Relaxed structures: Fm-3m Al(111) on Pnma CaTiO3(001)

12 cells of Al(111) on 2 of CaTiO3(001), with [10-1] along [100]; the film is strained by +4.3% and −3.2% in the plane and +0.0% along its normal. The learned potential PET-MAD placed the film on the substrate, for up to three pairs of terminations. DFT then relaxed up to 6 Å on each side of the interface, with the rest of the substrate held and the rest of the film rigid, and the same atoms of each slab alone.

The interface (Al72Ca28O84Ti28), relaxed in r2SCAN+rVV10:
212
Lattice="5.4441 0 0 0 15.2399 0 0 0 44.8" pbc="T T F"
O 1.772 0.066 6.657
O 1.772 3.748 6.657
O 1.772 7.685 6.657
O 1.772 11.368 6.657
O 5.259 5.718 7.131
O 5.259 13.337 7.131
Ca 2.885 5.718 7.357
Ca 2.885 13.338 7.357
Ca 2.925 1.908 7.568
O 5.277 1.907 7.595
Ti 0.283 3.86 7.584
Ti 0.284 7.574 7.583
Ca 2.925 9.528 7.568
O 5.277 9.527 7.595
Ti 0.283 11.48 7.584
Ti 0.284 15.194 7.583
O 3.809 4.017 8.665
O 3.809 7.417 8.665
O 3.809 11.637 8.665
O 3.809 15.037 8.665
O 1.05 4.062 9.213
O 1.051 7.368 9.21
O 1.05 11.682 9.213
O 1.051 14.988 9.21
O 2.573 1.905 9.843
O 2.573 9.525 9.843
Ti 2.793 0.005 10.218
Ti 2.794 3.811 10.22
Ca 5.234 5.717 10.236
Ti 2.793 7.625 10.218
Ti 2.794 11.431 10.22
Ca 5.234 13.337 10.236
Ca 0.244 1.906 10.293
Ca 0.244 9.526 10.293
O 2.837 5.715 10.633
O 2.837 13.335 10.633
O 4.298 0.312 11.367
O 4.297 3.498 11.367
O 4.298 7.932 11.367
O 4.297 11.118 11.367
O 1.579 0.304 11.804
O 1.579 3.506 11.804
O 1.579 7.924 11.804
O 1.579 11.126 11.804
O 0.099 5.715 12.518
O 0.099 13.335 12.518
Ti 0 0 12.926
Ca 2.947 1.905 12.882
Ti 0 3.81 12.926
Ti 0 7.62 12.926
Ca 2.947 9.525 12.882
Ti 0 11.43 12.926
Ca 2.497 5.715 12.97
Ca 2.497 13.335 12.97
O 5.345 1.905 13.334
O 5.345 9.525 13.334
O 3.865 4.114 14.048
O 3.865 7.316 14.048
O 3.865 11.734 14.048
O 3.865 14.936 14.048
O 1.143 4.114 14.485
O 1.143 7.316 14.485
O 1.143 11.734 14.485
O 1.143 14.936 14.485
O 2.623 1.905 15.199
O 2.623 9.525 15.199
Ti 2.722 0 15.607
Ti 2.722 3.81 15.607
Ca 5.219 5.715 15.563
Ti 2.722 7.62 15.607
Ti 2.722 11.43 15.607
Ca 5.219 13.335 15.563
Ca 0.225 1.905 15.651
Ca 0.225 9.525 15.651
O 2.821 5.715 16.015
O 2.821 13.335 16.015
O 4.302 0.304 16.729
O 4.302 3.506 16.729
O 4.302 7.924 16.729
O 4.302 11.126 16.729
O 1.579 0.304 17.166
O 1.579 3.506 17.166
O 1.579 7.924 17.166
O 1.579 11.126 17.166
O 0.099 5.715 17.88
O 0.099 13.335 17.88
Ca 2.947 1.905 18.245
Ca 2.947 9.525 18.245
Ti 0 0 18.288
Ti 0 3.81 18.288
Ca 2.497 5.715 18.332
Ti 0 7.62 18.288
Ti 0 11.43 18.288
Ca 2.497 13.335 18.332
O 5.345 1.905 18.697
O 5.345 9.525 18.697
O 3.855 4.108 19.44
O 3.87 7.319 19.444
O 3.871 11.731 19.443
O 3.857 14.941 19.441
O 1.134 4.106 19.9
O 1.143 7.332 19.915
O 1.145 11.717 19.913
O 1.136 14.943 19.898
O 2.608 1.905 20.61
O 2.629 9.523 20.608
Ca 0.242 1.903 20.948
Ca 5.191 5.7 20.869
Ca 0.272 9.525 20.907
Ca 5.19 13.349 20.864
Ti 2.689 3.811 20.966
Ti 2.708 7.616 20.96
Ti 2.708 11.436 20.961
Ti 2.691 15.238 20.97
O 2.872 5.716 21.403
O 2.873 13.332 21.406
O 4.358 0.343 22.083
O 4.359 3.47 22.083
O 4.426 7.975 22.084
O 4.426 11.07 22.081
O 1.6 0.305 22.653
O 1.599 3.505 22.656
O 1.727 7.898 22.689
O 1.728 11.145 22.684
O 0.203 13.332 23.246
O 0.202 5.716 23.261
Ti 5.441 7.615 23.529
Ti 5.443 11.439 23.524
Ti 5.355 3.833 23.566
Ca 2.545 5.755 23.645
Ti 5.357 15.211 23.568
Ca 2.89 1.9 23.709
Ca 2.545 13.29 23.654
Ca 2.966 9.526 23.77
O 5.301 1.904 24.285
O 0.114 9.524 24.294
O 3.759 4.103 24.612
O 3.766 14.932 24.609
O 3.991 7.316 24.687
O 3.999 11.727 24.684
Al 5.206 1.917 26.149
Al 0.337 9.523 26.155
Al 3.575 4.31 26.394
Al 4.365 7.018 26.433
Al 4.335 11.974 26.447
Al 3.607 14.771 26.398
Al 0.843 4.453 26.698
Al 1.609 7.106 26.734
Al 1.612 11.988 26.704
Al 0.879 14.65 26.664
Al 2.352 1.921 26.882
Al 3.033 9.522 26.904
Al 4.653 13.627 28.821
Al 0.618 0.986 28.947
Al 4.707 3.439 28.852
Al 3.291 6.01 28.869
Al 4.645 8.517 28.905
Al 0.453 11.043 28.932
Al 3.367 0.866 29.032
Al 2.005 3.535 29.012
Al 0.554 6.024 28.984
Al 3.195 11.184 28.984
Al 1.912 13.662 28.978
Al 1.878 8.56 29.066
Al 1.927 0.056 31.263
Al 4.649 0.056 31.263
Al 0.566 2.596 31.263
Al 3.288 2.596 31.263
Al 1.927 5.136 31.263
Al 4.649 5.136 31.263
Al 0.566 7.676 31.263
Al 3.288 7.676 31.263
Al 1.927 10.216 31.263
Al 4.649 10.216 31.263
Al 0.566 12.756 31.263
Al 3.288 12.756 31.263
Al 1.927 1.75 33.559
Al 4.649 1.75 33.559
Al 0.566 4.29 33.559
Al 3.288 4.29 33.559
Al 1.927 6.83 33.559
Al 4.649 6.83 33.559
Al 0.566 9.37 33.559
Al 3.288 9.37 33.559
Al 1.927 11.91 33.559
Al 4.649 11.91 33.559
Al 0.566 14.45 33.559
Al 3.288 14.45 33.559
Al 0.568 0.849 35.844
Al 3.29 0.849 35.844
Al 1.929 3.389 35.844
Al 4.651 3.389 35.844
Al 0.568 5.929 35.844
Al 3.29 5.929 35.844
Al 1.929 8.469 35.844
Al 4.651 8.469 35.844
Al 0.568 11.009 35.844
Al 3.29 11.009 35.844
Al 1.929 13.549 35.844
Al 4.651 13.549 35.844
Al 0.565 2.512 38.159
Al 3.287 2.512 38.159
Al 1.926 5.052 38.159
Al 4.648 5.052 38.159
Al 0.565 7.592 38.159
Al 3.287 7.592 38.159
Al 1.926 10.132 38.159
Al 4.648 10.132 38.159
Al 0.565 12.672 38.159
Al 3.287 12.672 38.159
Al 1.926 15.212 38.159
Al 4.648 15.212 38.159

The strained slab of Fm-3m Al(111) alone (Al72), relaxed in r2SCAN+rVV10:
72
Lattice="5.4441 0 0 0 15.2399 0 0 0 25.6" pbc="T T F"
Al 1.921 1.859 7.02
Al 4.643 1.859 7.019
Al 0.56 4.399 7.02
Al 3.282 4.399 7.02
Al 1.921 6.939 7.02
Al 4.643 6.939 7.02
Al 0.56 9.479 7.021
Al 3.282 9.479 7.02
Al 1.921 12.019 7.02
Al 4.643 12.019 7.02
Al 0.56 14.559 7.02
Al 3.282 14.559 7.02
Al 0.559 0.959 9.359
Al 3.281 0.959 9.359
Al 1.92 3.499 9.359
Al 4.642 3.499 9.359
Al 0.559 6.039 9.359
Al 3.281 6.039 9.359
Al 1.92 8.579 9.359
Al 4.642 8.579 9.359
Al 0.558 11.119 9.359
Al 3.281 11.119 9.359
Al 1.92 13.659 9.359
Al 4.642 13.659 9.359
Al 1.919 0.061 11.653
Al 4.641 0.061 11.653
Al 0.557 2.601 11.653
Al 3.279 2.601 11.653
Al 1.919 5.141 11.653
Al 4.641 5.141 11.653
Al 0.557 7.681 11.653
Al 3.279 7.681 11.653
Al 1.919 10.221 11.653
Al 4.641 10.221 11.653
Al 0.557 12.761 11.653
Al 3.279 12.761 11.653
Al 1.919 1.754 13.949
Al 4.641 1.754 13.949
Al 0.557 4.294 13.949
Al 3.279 4.294 13.949
Al 1.919 6.834 13.949
Al 4.641 6.834 13.949
Al 0.557 9.374 13.949
Al 3.279 9.374 13.949
Al 1.919 11.914 13.949
Al 4.641 11.914 13.949
Al 0.557 14.454 13.949
Al 3.279 14.454 13.949
Al 0.56 0.854 16.235
Al 3.282 0.854 16.235
Al 1.921 3.394 16.235
Al 4.643 3.394 16.235
Al 0.56 5.934 16.235
Al 3.282 5.934 16.235
Al 1.921 8.474 16.235
Al 4.643 8.474 16.235
Al 0.56 11.014 16.235
Al 3.282 11.014 16.235
Al 1.921 13.554 16.235
Al 4.643 13.554 16.235
Al 0.556 2.517 18.549
Al 3.279 2.517 18.549
Al 1.917 5.057 18.549
Al 4.639 5.057 18.549
Al 0.556 7.597 18.549
Al 3.279 7.597 18.549
Al 1.917 10.137 18.549
Al 4.639 10.137 18.549
Al 0.556 12.677 18.549
Al 3.279 12.677 18.549
Al 1.917 15.217 18.549
Al 4.639 15.217 18.549
